Relaxed crystal structures

Sr3Pd2O5 (Immm), relaxed in r2SCAN:
{"group": "Immm", "cell": {"a": 3.503, "b": 4.022, "c": 20.853}, "sites": [["Sr", "2a", 0, 0, 0], ["Sr", "4i", 0, 0, 0.1858], ["Pd", "4i", 0, 0, 0.4013], ["O", "2c", 0.5, 0.5, 0], ["O", "4i", 0, 0, 0.3043], ["O", "4j", 0.5, 0, 0.0952]]}

Sr4Bi2O (I4/mmm), relaxed in r2SCAN:
{"group": "I4/mmm", "cell": {"a": 5.024, "c": 17.543}, "sites": [["Sr", "4c", 0, 0.5, 0], ["Sr", "4e", 0, 0, 0.1671], ["Bi", "4e", 0, 0, 0.3612], ["O", "2a", 0, 0, 0]]}

Sr4Sb2O (I4mm), relaxed in r2SCAN:
{"group": "I4mm", "cell": {"a": 4.977, "c": 17.36}, "sites": [["Sr", "4b", 0, 0.5, 0], ["Sr", "2a", 0, 0, 0.1649], ["Sr", "2a", 0, 0, 0.8272], ["Sb", "2a", 0, 0, 0.3615], ["Sb", "2a", 0, 0, 0.6368], ["O", "2a", 0, 0, 0.0072]]}

Sr3SiO (Pnma), relaxed in r2SCAN:
{"group": "Pnma", "cell": {"a": 7.136, "b": 10.087, "c": 7.124}, "sites": [["O", "4b", 0, 0, 0.5], ["Si", "4c", 0.0217, 0.25, 0.9952], ["Sr", "4c", 0.4915, 0.25, 0.0576], ["Sr", "8d", 0.2788, 0.0299, 0.7209]]}

SrPdTe (P213), relaxed in r2SCAN:
{"group": "P2_13", "cell": {"a": 6.947}, "sites": [["Sr", "4a", 0.2151, 0.2151, 0.2151], ["Pd", "4a", 0.4556, 0.4556, 0.4556], ["Te", "4a", 0.7731, 0.7731, 0.7731]]}

BaPdS (P213), no spin, relaxed in r2SCAN:
{"group": "P2_13", "cell": {"a": 6.649}, "sites": [["Ba", "4a", 0.0834, 0.0834, 0.0834], ["Pd", "4a", 0.4059, 0.4059, 0.4059], ["S", "4a", 0.8133, 0.8133, 0.8133]]}

Sr3Sb2O (P-62m), relaxed in r2SCAN:
{"group": "P-62m", "cell": {"a": 7.883, "c": 6.541}, "sites": [["Sr", "3f", 0.2598, 0, 0], ["Sr", "3g", 0.7298, 0, 0.5], ["O", "2e", 0, 0, 0.2519], ["Sb", "4h", "1/3", "2/3", 0.2278]]}

Sr4Sb2O (I-42d), relaxed in r2SCAN:
{"group": "I-42d", "cell": {"a": 10.649, "c": 9.995}, "sites": [["O", "4a", 0, 0, 0], ["Sb", "8d", 0.7411, 0.25, 0.125], ["Sr", "16e", 0.9503, 0.1888, 0.8805]]}

Sr4Sb2O (Pnma), relaxed in r2SCAN:
{"group": "Pnma", "cell": {"a": 9.567, "b": 7.402, "c": 12.887}, "sites": [["O", "4c", 0.2177, 0.25, 0.4242], ["Sr", "4c", 0.9759, 0.25, 0.4143], ["Sr", "4c", 0.3184, 0.25, 0.5903], ["Sr", "8d", 0.3178, 0.9989, 0.3488], ["Sb", "4c", 0.6233, 0.25, 0.4069], ["Sb", "4c", -0.0135, 0.25, 0.6742]]}

Sr4Bi2O (P21/c), relaxed in r2SCAN:
{"group": "P2_1/n", "cell": {"a": 7.528, "b": 9.644, "c": 13.031, "beta": 89.9}, "sites": [["Bi", "4e", 0.2586, 0.3775, 0.6035], ["Bi", "4e", 0.2469, 0.0093, 0.3246], ["O", "4e", 0.2492, 0.7802, 0.5778], ["Sr", "4e", 0.2486, 0.0208, 0.5821], ["Sr", "4e", 0.0236, 0.7046, 0.6854], ["Sr", "4e", 0.5124, 0.681, 0.6372], ["Sr", "4e", 0.2034, 0.6736, 0.4178]]}
